Relaxed point defects in Li2NiSn3O8 (R-3m)

Each is one defect in a periodic cell, named by the atoms that it adds and removes. Nearby atoms may have rearranged, and its site needn't be the most stable one. Unless it was free, the lattice is the bulk crystal's, which may come from another functional.

One O vacancy (Li12Ni6O47Sn18), relaxed in r2SCAN+U:
83
Lattice="-3.1208 -1.8018 9.8169 0 -10.8107 0 9.3623 16.216 0" pbc="T T T"
Ni 6.183 0.029 0
Li 0.375 -7.423 0.568
Li 3.125 -1.8 0.693
Li 6.245 3.603 0.699
O 0.029 -9.191 1.307
O 1.734 -6.238 1.306
O 3.131 -3.77 1.301
O 0.021 -3.637 1.305
O 1.417 -0.833 1.313
O 4.809 -0.791 1.301
O 6.211 1.634 1.3
O 3.117 1.805 1.343
O 4.553 4.599 1.316
O 7.955 4.583 1.3
O 6.284 7.207 1.306
Sn 1.576 -4.508 2.442
Sn -0.011 -1.837 2.432
Sn 4.707 6.339 2.433
Sn 7.814 6.298 2.445
Sn 6.337 9.073 2.4
Sn 7.794 11.604 2.403
Sn 1.57 0.878 2.466
Sn 4.679 0.902 2.481
Sn 3.148 3.609 2.466
O 4.896 8.068 3.535
O 7.949 13.352 3.535
O 0.038 -5.272 3.581
O 1.42 -2.795 3.578
O -0.002 -0.026 3.562
O 3.114 0.161 3.608
O 1.717 2.614 3.589
O 4.539 2.628 3.607
O 3.143 5.423 3.563
O 6.25 5.579 3.582
O 7.705 8.011 3.586
O 6.175 10.852 3.644
Li 0.037 -7.225 4.209
Li 3.161 -1.8 4.19
Li 6.26 3.571 4.185
Ni 0.001 -3.629 4.882
Ni 3.123 1.8 4.913
Ni 6.257 7.23 4.883
Li 0.01 -0.01 5.588
Li 3.133 5.404 5.589
Li 6.237 10.817 5.607
O -1.697 -9.824 6.206
O 0.018 -7.213 6.236
O -1.402 -4.432 6.22
O 1.432 -4.429 6.219
O 0.008 -1.982 6.205
O 3.139 -1.807 6.243
O 1.712 0.979 6.228
O 4.543 0.977 6.237
O 3.131 3.434 6.226
O 6.253 3.592 6.224
O 4.834 6.4 6.219
O 6.247 8.844 6.237
Sn -1.543 -8.11 7.344
Sn -1.547 -2.71 7.348
Sn 1.57 -2.71 7.344
Sn 6.254 5.395 7.328
Sn 0.014 -5.41 7.357
Sn 3.13 -0.003 7.362
Sn 1.572 2.697 7.363
Sn 4.692 2.699 7.36
Sn 4.693 8.104 7.372
O -1.4 -6.399 8.491
O 0.014 -3.605 8.472
O -1.693 -0.984 8.481
O 1.7 -0.987 8.481
O 3.13 1.798 8.484
O 0.006 1.961 8.495
O 1.43 4.418 8.494
O 4.846 4.421 8.484
O 6.265 7.191 8.481
O 3.13 7.391 8.523
O 4.526 9.808 8.533
O 6.256 12.775 8.489
Li 0.023 -0.016 9.12
Li 3.137 5.394 9.114
Li 6.264 10.807 9.114
Ni -3.103 -1.812 9.806
Ni 0.021 3.601 9.811
